Relaxed structures from a DFT study of the reaction Al-N + H2 → Al-H + H-N of one molecule with one Al-N bond in amorphous AlN

They can include metastable forms, forms that only their symmetry keeps from distorting, and reference structures, such as a clean host or a free molecule. Many lattices were held, and may come from another functional. Learned potentials proposed many of the starting structures, and made any amorphous part.

A cell of the film after the gas was taken out (54 Al and 54 N atoms), relaxed in r2SCAN+rVV10:
108
Lattice="10.7071 0.0089 -0.0502 0.0083 10.5959 -0.0357 -0.0521 -0.0339 10.4276" pbc="T T T"
Al 9.748 8.95 0.042
Al 3.6 7.22 0.098
Al 1.905 9.598 0.058
N 4.402 5.393 0.152
Al 6.881 7.892 0.249
Al 4.867 9.834 0.343
Al 5.971 1.794 0.371
N 0.119 6.033 0.412
N 4.06 2.063 0.615
N 5.149 8.05 0.579
Al 0.512 4.218 0.769
Al 8.979 6.184 0.776
N 6.717 3.412 0.996
Al 3.563 3.847 0.957
Al 8.604 3.227 1.105
N 0.564 9.001 1.143
N 8.475 7.976 1.153
N 6.36 0.15 1.346
N 3.274 9.987 1.309
Al 8.353 0.261 1.445
Al 0.904 7.218 1.647
N 2.785 7.1 1.838
N 8.682 4.874 2.038
Al 4.281 6.007 2.018
Al 3.258 1.095 2.057
N 8.988 1.869 2.25
Al 7.022 4.393 2.627
N 0.596 3.971 2.736
Al 3.19 8.703 2.705
N 3.671 4.42 2.774
N 5.948 5.901 2.768
Al 0.565 10.025 2.76
N 10.405 7.008 3.036
Al 8.936 8.231 2.954
N 9.376 10.029 2.99
N 1.511 1.117 3.061
Al 5.665 10.479 3.075
Al -0.012 2.269 3.268
Al 9.995 5.207 3.28
N 4.441 1.257 3.488
N 4.823 8.834 3.652
Al 8.566 0.936 3.837
Al 2.125 4.31 3.854
Al 5.966 7.353 3.887
N 1.663 8.972 3.902
Al 5.081 4.726 4.116
N 6.643 3.566 4.319
N 6.903 0.414 4.444
N 7.693 7.953 4.395
Al 2.884 1.395 4.522
Al 0.81 7.409 4.483
Al 5.757 1.916 4.745
N 9.566 2.022 4.946
N 9.383 5.074 5.05
N 1.647 5.79 4.975
N 2.678 3.094 5.103
N 4.901 6.193 5.261
Al 8.398 3.542 5.404
Al 4.307 9.156 5.434
Al 8.661 6.775 5.487
Al 7.339 9.578 5.563
Al 1.875 9.551 5.673
N 3.301 0.115 5.846
Al 3.134 6.242 6.011
N 10.356 7.483 5.964
Al 0.183 5.593 6.185
N 2.884 8.097 6.299
N 5.839 8.909 6.41
Al 9.811 0.941 6.468
N 5.197 2.145 6.552
Al 3.595 3.214 6.632
Al 5.811 7.021 6.626
N 0.592 10.273 6.713
N 8.568 10.158 6.913
N 7.583 6.572 7.005
Al 10.096 8.928 7.113
N 8.13 3.535 7.302
Al 4.137 0.777 7.418
N 3.166 4.893 7.42
Al 1.281 0.938 7.902
N 10.415 1.9 7.931
Al 6.455 2.64 7.857
N 2.758 2.126 7.978
N 0.277 5.014 7.989
Al 7.379 5.06 8.01
Al 3.225 8.304 8.077
N 4.782 7.162 8.195
Al 9.739 3.539 8.322
Al 5.608 8.89 8.257
Al 1.852 4.054 8.414
Al 8.178 7.439 8.531
N 5.841 4.265 8.57
Al 4.433 5.41 8.619
N 4.161 9.952 8.724
N 9.92 8.016 8.782
Al 7.829 10.56 8.754
N 6.583 1.312 9.088
N 7.168 8.843 9.128
Al 0.5 6.678 9.163
N 2.125 7.797 9.445
N 1.341 0.595 9.775
Al 10.307 1.38 9.778
Al 2.631 1.932 9.84
N 7.627 6.013 9.783
N 9.091 0.056 10.194
N 9.824 3.182 10.218
N 1.986 3.68 10.257
Al 6.202 4.782 10.328

A cell of the film with the gas or its products, at a minimum along the reaction's path (54 Al, 2 H and 54 N atoms), relaxed in r2SCAN+rVV10:
110
Lattice="10.7071 0.0089 -0.0502 0.0083 10.5959 -0.0357 -0.0521 -0.0339 10.4276" pbc="T T T"
Al 1.845 9.579 0.05
Al 3.631 7.236 0.089
Al 9.726 8.954 0.057
N 4.444 5.41 0.167
Al 4.623 9.957 0.222
Al 6.008 1.783 0.351
N 0.11 6.034 0.451
N 5.104 8.216 0.455
Al 6.822 8.662 0.525
N 4.091 2.003 0.602
Al 0.531 4.227 0.789
Al 8.925 6.196 0.754
Al 3.618 3.827 0.945
N 6.713 3.403 0.998
Al 8.611 3.286 1.102
N 8.422 7.991 1.147
N 0.539 8.983 1.15
N 6.432 0.003 1.308
N 3.172 10.011 1.342
Al 8.451 0.364 1.421
Al 0.902 7.213 1.667
N 2.803 7.104 1.839
Al 4.257 5.972 2.038
Al 3.224 1.11 2.076
N 8.655 4.913 2.055
N 8.975 1.945 2.273
Al 7.003 4.397 2.634
Al 3.183 8.703 2.718
Al 0.578 10.039 2.731
N 0.584 3.992 2.758
N 3.667 4.38 2.766
N 5.917 5.896 2.797
Al 8.925 8.249 2.942
N 9.352 10.078 2.85
N 1.502 1.143 3.081
N 10.397 7.038 3.068
Al 5.671 10.44 3.077
Al 10.686 2.302 3.244
Al 9.975 5.233 3.291
N 4.456 1.237 3.467
N 4.823 8.818 3.662
Al 8.546 0.953 3.82
Al 2.122 4.309 3.859
Al 5.966 7.333 3.923
N 1.646 8.984 3.912
Al 5.071 4.713 4.143
N 6.64 3.554 4.321
N 6.906 0.396 4.447
N 7.702 7.967 4.417
Al 2.9 1.399 4.528
Al 0.816 7.404 4.518
Al 5.761 1.905 4.743
H 9.811 9.747 4.658
N 9.577 1.991 4.947
N 1.65 5.781 4.988
N 2.726 3.105 5.1
N 9.379 5.071 5.07
H 9.956 9.172 5.113
N 4.904 6.188 5.289
Al 8.403 3.526 5.405
Al 8.657 6.777 5.538
Al 4.303 9.147 5.45
Al 7.324 9.582 5.616
Al 1.864 9.558 5.691
N 3.296 0.113 5.834
Al 3.135 6.235 6.029
N 10.371 7.451 6.033
Al 0.186 5.576 6.211
N 2.872 8.094 6.292
Al 9.826 0.935 6.497
N 5.2 2.129 6.547
N 5.816 8.926 6.468
Al 3.612 3.222 6.649
Al 5.803 7.03 6.663
N 0.61 10.245 6.798
N 8.57 10.183 6.948
N 7.566 6.597 7.045
Al 10.081 8.908 7.2
N 8.134 3.495 7.285
Al 4.13 0.775 7.397
N 3.16 4.89 7.434
Al 6.454 2.637 7.849
Al 1.294 0.94 7.926
N 10.443 1.929 7.933
N 2.769 2.125 7.984
N 0.281 5.007 8.016
Al 7.408 5.032 7.986
Al 3.187 8.3 8.071
N 4.739 7.159 8.209
Al 9.732 3.557 8.346
Al 1.851 4.048 8.427
Al 5.581 8.854 8.357
N 5.837 4.261 8.55
Al 4.435 5.4 8.632
Al 8.105 7.385 8.682
N 4.106 9.976 8.708
Al 7.833 -0.019 8.758
N 9.877 7.994 8.837
N 6.584 1.311 9.086
Al 0.472 6.668 9.192
N 7.178 8.896 9.159
N 2.107 7.8 9.457
N 7.789 5.796 9.7
N 1.345 0.605 9.796
Al 10.327 1.402 9.772
Al 2.639 1.93 9.841
N 9.113 0.079 10.171
N 9.851 3.18 10.24
N 2.018 3.674 10.278
Al 6.263 4.799 10.3

A cell of the film with the gas or its products, at a minimum along the reaction's path (54 Al, 2 H and 54 N atoms), relaxed in r2SCAN+rVV10:
110
Lattice="10.7071 0.0089 -0.0502 0.0083 10.5959 -0.0357 -0.0521 -0.0339 10.4276" pbc="T T T"
Al 3.678 7.225 0.045
Al 9.781 8.977 -0.012
Al 1.879 9.552 0.023
N 4.423 5.379 0.106
Al 4.653 9.942 0.139
Al 6.009 1.782 0.435
N 0.125 6.043 0.383
N 5.155 8.211 0.386
Al 6.868 8.667 0.484
N 4.1 1.979 0.591
Al 0.547 4.228 0.742
Al 8.941 6.189 0.718
Al 3.563 3.793 0.835
N 6.732 3.396 1.006
Al 8.622 3.251 1.132
N 8.486 8.02 1.087
N 0.565 9.004 1.139
N 3.219 10.007 1.299
N 6.53 10.561 1.287
Al 8.537 0.304 1.516
Al 0.925 7.21 1.607
N 2.825 7.098 1.785
N 8.65 4.912 2.041
Al 4.188 5.875 1.983
Al 3.273 1.099 2.067
N 9.025 1.899 2.312
N 3.558 4.297 2.619
Al 6.985 4.384 2.644
N 0.581 3.985 2.735
N 5.815 5.768 2.729
Al 3.225 8.684 2.664
Al 0.631 10.024 2.767
Al 8.979 8.193 2.892
N 10.448 7.006 3.004
N 9.444 10.013 3.029
Al 5.724 10.378 3.033
N 1.578 1.173 3.132
Al 0.005 2.299 3.274
Al 9.975 5.229 3.276
N 4.555 1.185 3.432
N 4.853 8.766 3.63
Al 2.133 4.297 3.809
Al 5.881 7.167 3.842
Al 8.65 0.911 3.91
N 1.715 8.958 3.873
Al 4.879 4.476 4.137
N 7.637 7.766 4.19
N 6.66 3.502 4.311
N 6.984 0.303 4.438
Al 3.05 1.446 4.522
Al 0.849 7.394 4.46
Al 5.859 1.835 4.737
N 9.633 2.099 4.938
N 3.223 3.245 4.987
N 1.639 5.732 4.956
N 9.371 5.118 5.054
N 4.862 6.083 5.237
Al 7.213 9.261 5.268
Al 8.391 3.582 5.388
Al 4.275 9.094 5.404
Al 8.664 6.842 5.499
Al 1.849 9.565 5.643
N 3.317 0.104 5.812
N 10.414 7.527 5.926
Al 3.113 6.171 6.015
Al 0.163 5.65 6.183
H 8.457 8.85 6.245
N 2.848 8.071 6.263
N 5.815 8.841 6.385
N 5.356 2.028 6.543
Al 10.006 1.288 6.553
Al 5.778 6.934 6.601
H 7.878 0.312 6.738
Al 3.813 3.211 6.714
N 0.563 10.363 6.662
N 7.559 6.569 6.996
Al 9.994 9.026 7.046
N 8.705 0.261 7.347
N 8.191 3.484 7.305
Al 4.25 0.716 7.366
N 3.103 4.817 7.43
Al 1.463 0.903 7.839
N 2.961 2.031 7.943
N 0.172 2.262 7.948
Al 6.528 2.594 7.886
Al 7.406 5.027 7.963
N 0.261 5.121 7.987
Al 3.22 8.273 8.033
N 4.747 7.104 8.163
Al 1.703 3.886 8.299
Al 5.639 8.793 8.292
Al 9.757 3.677 8.369
N 5.833 4.236 8.503
Al 4.391 5.348 8.608
Al 8.141 7.403 8.613
N 4.171 9.917 8.64
N 9.902 8.072 8.73
Al 7.843 0.105 8.977
Al 0.492 6.712 9.119
N 7.236 8.942 9.102
N 6.521 1.331 9.184
N 2.141 7.811 9.434
N 1.402 0.545 9.694
Al 10.445 1.45 9.742
N 7.787 5.809 9.665
Al 2.706 1.876 9.778
N 9.834 3.177 10.226
N 1.98 3.585 10.186
N 9.21 0.141 10.256
Al 6.26 4.784 10.284

A cell of the film after the reaction (54 Al, 2 H and 54 N atoms), relaxed in r2SCAN+rVV10:
110
Lattice="10.7071 0.0089 -0.0502 0.0083 10.5959 -0.0357 -0.0521 -0.0339 10.4276" pbc="T T T"
Al 9.774 8.958 -0.013
Al 1.884 9.554 0.023
N 4.456 5.401 0.141
Al 3.683 7.231 0.06
Al 4.664 9.968 0.175
N 5.167 8.227 0.345
Al 6.005 1.8 0.416
N 0.148 6.015 0.406
Al 6.881 8.674 0.472
N 4.091 1.982 0.602
Al 8.963 6.205 0.719
Al 0.554 4.206 0.752
Al 3.623 3.807 0.905
N 6.732 3.419 1
Al 8.633 3.259 1.089
N 8.481 8.023 1.115
N 0.563 8.99 1.122
N 3.216 9.992 1.304
N 6.488 10.583 1.267
Al 8.514 0.309 1.45
Al 0.938 7.206 1.608
N 2.845 7.103 1.801
N 8.69 4.906 2.015
Al 4.264 5.94 2.014
Al 3.244 1.084 2.066
N 9.018 1.904 2.25
Al 7.037 4.416 2.612
N 0.619 3.969 2.712
N 3.697 4.342 2.729
Al 3.221 8.695 2.688
Al 0.61 10.014 2.74
N 5.929 5.892 2.757
Al 8.979 8.231 2.934
N 10.45 7.008 3.004
N 9.431 10.045 2.974
N 1.531 1.118 3.065
Al 5.711 10.412 3.061
Al 10.011 5.215 3.25
Al 0.01 2.283 3.263
N 4.477 1.197 3.461
N 4.843 8.806 3.644
Al 8.6 0.94 3.837
Al 2.163 4.261 3.815
Al 5.997 7.327 3.888
N 1.696 8.953 3.874
Al 5.097 4.705 4.111
N 6.662 3.556 4.295
N 6.939 0.384 4.402
Al 0.898 7.345 4.433
N 7.728 7.94 4.353
Al 2.915 1.365 4.514
Al 5.794 1.891 4.703
N 9.619 2.064 4.899
N 1.728 5.729 4.918
N 9.408 5.078 5.025
N 2.751 3.069 5.075
N 4.927 6.176 5.255
Al 8.414 3.562 5.375
Al 4.307 9.13 5.436
Al 8.714 6.816 5.513
Al 7.381 9.578 5.626
Al 1.826 9.522 5.653
N 3.251 0.091 5.854
N 10.514 7.367 5.919
Al 3.168 6.209 6
Al 0.249 5.523 6.133
N 2.869 8.076 6.276
N 5.844 8.908 6.439
Al 9.837 1.092 6.475
N 5.245 2.102 6.522
Al 3.649 3.195 6.615
Al 5.844 7.008 6.621
H 8.621 8.744 6.626
H 7.58 1.116 6.683
N 0.457 10.235 6.688
N 8.174 0.316 6.933
N 7.597 6.546 6.996
Al 10.214 8.701 7.092
N 8.158 3.484 7.277
Al 4.167 0.757 7.384
N 3.181 4.855 7.403
Al 1.337 0.89 7.842
N 10.579 2 7.897
Al 6.443 2.653 7.873
N 2.817 2.091 7.952
N 0.321 5.005 7.966
Al 7.436 5.026 7.976
Al 3.23 8.278 8.045
N 4.77 7.132 8.164
Al 9.767 3.58 8.324
Al 5.619 8.819 8.345
Al 1.859 3.979 8.369
N 5.861 4.274 8.54
Al 4.444 5.383 8.605
Al 8.156 7.406 8.587
N 4.141 9.955 8.671
Al 7.775 0.101 8.824
N 9.949 7.969 8.787
N 6.499 1.361 9.149
N 7.255 8.936 9.086
Al 0.531 6.627 9.154
N 2.15 7.782 9.433
N 1.378 0.549 9.714
Al 10.383 1.404 9.727
N 7.81 5.83 9.672
Al 2.667 1.888 9.802
N 9.144 0.099 10.155
N 9.863 3.167 10.209
N 2.031 3.632 10.232
Al 6.288 4.817 10.289

A cell of the film after the reaction (54 Al, 2 H and 54 N atoms), relaxed in r2SCAN+rVV10:
110
Lattice="10.7429 0.1716 0.0752 0.1705 10.4716 0.0191 0.0749 0.0191 10.5014" pbc="T T T"
Al 5.054 0.665 0.054
N 8.552 3.491 0.13
Al 7.083 7.447 0.323
Al 10.654 6.934 0.373
Al 3.678 3.301 0.712
N 2.528 7.743 0.724
Al 7.908 0.32 0.815
N 5.391 6.844 0.842
N 8.791 6.589 0.934
Al 4.25 8.28 0.977
N 10.591 8.776 1.038
Al 2.598 5.983 1.222
N 7.54 9.072 1.368
N 5.35 3.704 1.455
N 0.753 5.703 1.485
N 2.085 0.054 1.721
N 10.61 2.656 1.691
N 5.158 0.661 1.89
Al 1.502 8.783 1.887
Al 8.786 2.992 1.971
Al 9.089 8.241 1.972
N 2.43 3.106 2.119
Al 0.791 4.007 2.069
Al 5.298 5.432 2.112
N 7.767 1.505 2.154
Al 5.967 2.246 2.303
Al 1.325 1.598 2.394
N 4.485 8.734 2.733
Al 6.215 9.544 2.718
N 3.576 5.738 2.822
Al 8.368 5.855 2.803
Al 3.853 10.495 2.842
Al 0.468 6.373 3.21
N 8.698 4.138 3.449
N 6.605 5.895 3.385
N 9.436 7.203 3.481
Al 2.798 4.222 3.597
N 1.615 7.858 3.564
Al 3.528 7.376 3.738
N 0.811 4.61 3.902
Al 7.567 1.119 3.997
N 6.252 2.439 4.13
N 0.872 1.581 4.206
Al 6.839 4.174 4.237
N 7.055 9.904 4.302
N 3.771 0.544 4.64
Al 10.162 3.345 4.57
N 8.969 1.806 4.954
N 3.416 3.223 4.983
Al 10.4 0.665 5.058
Al 6.084 6.576 5.121
Al 2.41 1.693 5.209
Al 4.867 2.072 5.2
Al 9.181 7.683 5.24
N 4.587 7.732 5.299
Al 1.007 8.186 5.32
N 10.15 9.361 5.356
N 5.822 4.781 5.718
Al 0.886 5.204 5.713
N 2.588 5.897 5.744
Al 4.091 9.535 5.745
Al 6.853 9.245 5.983
Al 3.82 4.578 6.133
N 7.497 7.453 6.134
N 10.66 6.939 6.196
N 10.628 3.866 6.378
N 2.331 8.97 6.386
Al 3.292 7.297 6.632
Al 8.692 1.663 6.729
N 10.522 0.917 7.079
N 2.33 1.501 7.114
N 5.287 2.251 7.121
N 5.339 9.713 7.139
Al 9.719 9.806 7.085
N 7.935 10.483 7.162
Al 6.33 3.86 7.301
Al 0.732 2.386 7.366
Al 1.719 10.331 7.499
Al 6.07 0.734 7.733
N 8.073 3.008 7.792
N 3.188 4.198 7.866
Al 9.566 4.205 7.877
Al 7.233 6.586 7.93
Al 10.261 7.069 8.041
Al 3.634 2.404 8.126
N 5.98 5.277 8.375
N 8.92 5.818 8.446
N 3.77 7.274 8.426
N 9.688 8.818 8.618
Al 5.076 8.619 8.663
N 0.371 3.341 8.944
Al 4.247 5.437 8.85
Al 7.933 9.531 8.859
Al 1.761 4.702 9.087
N 0.903 6.502 9.148
N 6.856 8.074 9.057
N 1.651 9.74 9.258
Al 2.27 7.853 9.403
Al 7.971 2.208 9.485
N 6.758 0.738 9.62
Al 10.624 9.83 9.943
N 3.685 1.801 9.958
N 9.387 0.901 10.095
N 4.471 9.573 10.144
Al 8.392 5.259 10.19
H 6.948 5.756 10.295
Al 2.715 0.144 10.35
Al 10.306 2.587 10.406
N 3.17 4.9 10.35
H 5.354 6.334 10.474

A cell of the film with the gas or its products, at a minimum along the reaction's path (54 Al, 2 H and 54 N atoms), relaxed in r2SCAN+rVV10:
110
Lattice="10.9752 -0.1282 -0.0879 -0.1298 10.3361 -0.1407 -0.0897 -0.1391 10.4446" pbc="T T T"
Al 2.857 6.703 0.032
N 5.641 2.527 0.229
N 10.512 3.856 0.25
N 6.005 5.401 0.197
N 10.844 8.04 0.332
Al 0.725 2.57 0.624
Al 7.055 6.822 0.55
N 3.778 8.293 0.699
Al 3.822 2.554 0.87
Al 10.8 9.932 0.893
Al 2.592 9.748 1.133
N 6.411 0.215 1.244
N 8.718 6.097 1.219
Al 7.584 9.303 1.201
N 1.792 5.927 1.257
N 8.464 2.711 1.558
Al 6.762 2.036 1.739
Al 9.396 4.439 1.665
N 3.525 0.989 1.824
Al 0.65 7.191 1.777
Al 5.412 4.91 1.93
N 6.687 7.828 2.078
N 9.144 10.037 2.11
Al 4.802 7.893 2.245
N 3.942 3.73 2.263
N 1.176 9.909 2.388
Al 5.093 0.345 2.574
N 0.52 2.349 2.591
Al 2.84 5.241 2.644
Al 9.493 1.6 2.696
Al 7.822 6.541 2.826
N 4.419 6.23 2.876
Al 2.02 1.233 3.012
N 6.932 4.95 3.298
N 5.905 1.792 3.427
N 9.928 4.646 3.462
N 0.527 7.393 3.542
N 4.549 9.261 3.484
Al 8.83 9.221 3.784
Al 4.374 2.761 3.861
Al 0.514 3.77 3.912
Al 0.646 9.164 3.941
N 8.694 7.36 4.195
Al 8.351 4.033 4.344
N 1.931 4.95 4.264
Al 5.485 5.64 4.322
Al 10.203 6.321 4.28
N 8.689 2.142 4.397
N 2.938 1.446 4.669
Al 5.861 8.855 4.779
N 7.41 9.867 4.838
Al 7.021 1.347 4.857
Al 3.385 9.892 4.867
N 10.267 9.91 4.995
N 4.801 4.121 5.076
Al 1.661 6.943 5.123
N 1.885 8.9 5.295
N 5.958 7.051 5.384
Al 9.993 1.549 5.608
N 0.312 3.035 5.686
Al 3.146 4.682 5.651
Al 7.747 6.76 5.725
N 8.531 4.899 6.066
N 0.007 6.497 6.107
N 4.641 9.362 6.147
Al 1.968 2.148 6.237
N 3.111 6.432 6.303
Al 8.68 9.61 6.272
Al 10.817 4.556 6.478
Al 0.755 9.653 6.505
N 6.208 1.8 6.573
Al 4.619 7.527 6.627
Al 5.204 3.408 6.74
N 3.184 3.332 7.022
N 8.2 7.986 7.048
N 9.253 0.918 7.214
Al 9.899 7.225 7.382
Al 5.32 0.273 7.462
N 1.344 0.905 7.554
Al 7.636 1.535 7.85
Al 8.011 4.637 7.832
N 10.725 8.855 7.847
Al 2.266 6.158 7.914
N 6.087 4.561 7.983
N 0.951 4.732 8.124
H 4.322 2.418 8.281
N 5.271 7.594 8.425
Al 10.611 0.424 8.458
Al 7.012 8.499 8.472
N 6.814 0.034 8.614
Al 2.496 3.776 8.732
N 9.402 5.911 8.713
H 4.818 2.458 8.85
N 8.023 3.032 8.937
N 2.241 7.633 8.933
N 4.148 0.099 9.023
Al 5.116 5.787 8.96
Al 2.409 0.821 9.159
N 3.394 5.304 9.22
Al 3.854 8.589 9.27
Al 10.754 4.839 9.37
Al 0.804 8.571 9.392
Al 6.397 3.695 9.694
Al 5.691 0.57 10.045
N 2.292 2.505 10.079
N 7.768 8.093 10.089
N 10.299 0.982 10.227
N 1.405 10.065 10.186
Al 9.115 2.41 10.29
Al 9.255 7.018 10.256

A cell of the film after the reaction (54 Al, 2 H and 54 N atoms), relaxed in r2SCAN+rVV10:
110
Lattice="10.9752 -0.1282 -0.0879 -0.1298 10.3361 -0.1407 -0.0897 -0.1391 10.4446" pbc="T T T"
Al 9.334 7.12 -0.174
Al 2.838 6.685 0.038
N 5.994 5.301 0.127
N 10.469 3.817 0.239
N 10.828 8.011 0.345
N 5.604 2.463 0.41
Al 7.047 6.729 0.538
Al 0.682 2.534 0.629
N 3.745 8.268 0.713
Al 3.782 2.493 0.928
Al 10.762 9.901 0.909
N 1.763 5.886 1.248
N 8.705 6.047 1.223
Al 7.556 9.232 1.208
Al 2.55 9.713 1.154
N 6.389 0.143 1.276
N 8.447 2.663 1.576
Al 9.375 4.388 1.675
Al 6.758 1.966 1.81
Al 0.634 7.16 1.789
N 3.49 0.929 1.865
Al 5.387 4.814 1.909
N 6.658 7.744 2.061
N 9.118 9.99 2.117
Al 4.783 7.844 2.249
N 3.894 3.676 2.314
N 1.135 9.874 2.406
Al 5.065 0.292 2.597
N 0.498 2.316 2.603
Al 9.484 1.56 2.704
Al 2.814 5.196 2.656
Al 7.804 6.487 2.827
N 4.41 6.167 2.855
Al 1.991 1.195 3.037
N 6.92 4.893 3.307
N 5.875 1.728 3.47
N 9.919 4.61 3.467
N 4.532 9.198 3.506
N 0.521 7.353 3.554
Al 8.82 9.187 3.796
Al 4.36 2.717 3.914
Al 0.502 3.736 3.931
Al 0.631 9.123 3.962
N 8.685 7.321 4.186
N 1.918 4.923 4.291
Al 5.463 5.578 4.319
Al 10.196 6.28 4.293
N 8.677 2.099 4.407
Al 8.353 3.99 4.365
N 2.911 1.406 4.695
Al 5.846 8.82 4.801
Al 7.008 1.302 4.877
N 7.4 9.819 4.851
Al 3.37 9.862 4.884
N 10.252 9.875 5.014
N 4.798 4.071 5.136
Al 1.653 6.904 5.138
N 1.873 8.865 5.315
N 5.942 6.996 5.41
Al 9.98 1.524 5.624
N 0.3 3.007 5.705
Al 3.139 4.637 5.683
Al 7.759 6.749 5.719
N 8.586 4.862 6.086
N 0.004 6.479 6.123
N 4.632 9.352 6.167
Al 1.949 2.114 6.266
N 3.104 6.401 6.319
Al 8.671 9.586 6.287
Al 10.8 4.534 6.497
Al 0.741 9.624 6.523
N 6.201 1.756 6.566
Al 4.577 7.532 6.643
Al 5.14 3.309 6.856
H 6.09 5.536 6.925
N 3.171 3.274 7.06
N 8.185 7.959 7.062
N 9.226 0.903 7.23
Al 9.894 7.202 7.395
Al 5.295 0.275 7.492
N 1.315 0.877 7.573
N 6.153 4.876 7.713
Al 7.598 1.518 7.85
Al 8.074 4.651 7.875
Al 2.249 6.135 7.924
N 10.7 8.834 7.861
N 0.961 4.702 8.14
N 5.236 7.617 8.443
Al 10.585 0.401 8.47
Al 6.991 8.494 8.49
H 5.1 2.872 8.581
N 6.792 0.029 8.654
N 9.43 5.883 8.731
Al 2.525 3.74 8.757
N 7.893 3.047 8.935
N 2.221 7.619 8.938
N 4.126 0.127 9.043
Al 5.105 5.824 8.985
Al 2.385 0.824 9.174
N 3.399 5.296 9.22
Al 3.82 8.602 9.288
Al 10.8 4.832 9.414
Al 0.782 8.556 9.403
Al 6.197 3.506 9.674
Al 5.661 0.568 10.092
N 2.27 2.489 10.115
N 7.745 8.03 10.091
N 10.248 0.962 10.228
N 1.377 10.052 10.199
Al 9.046 2.398 10.282
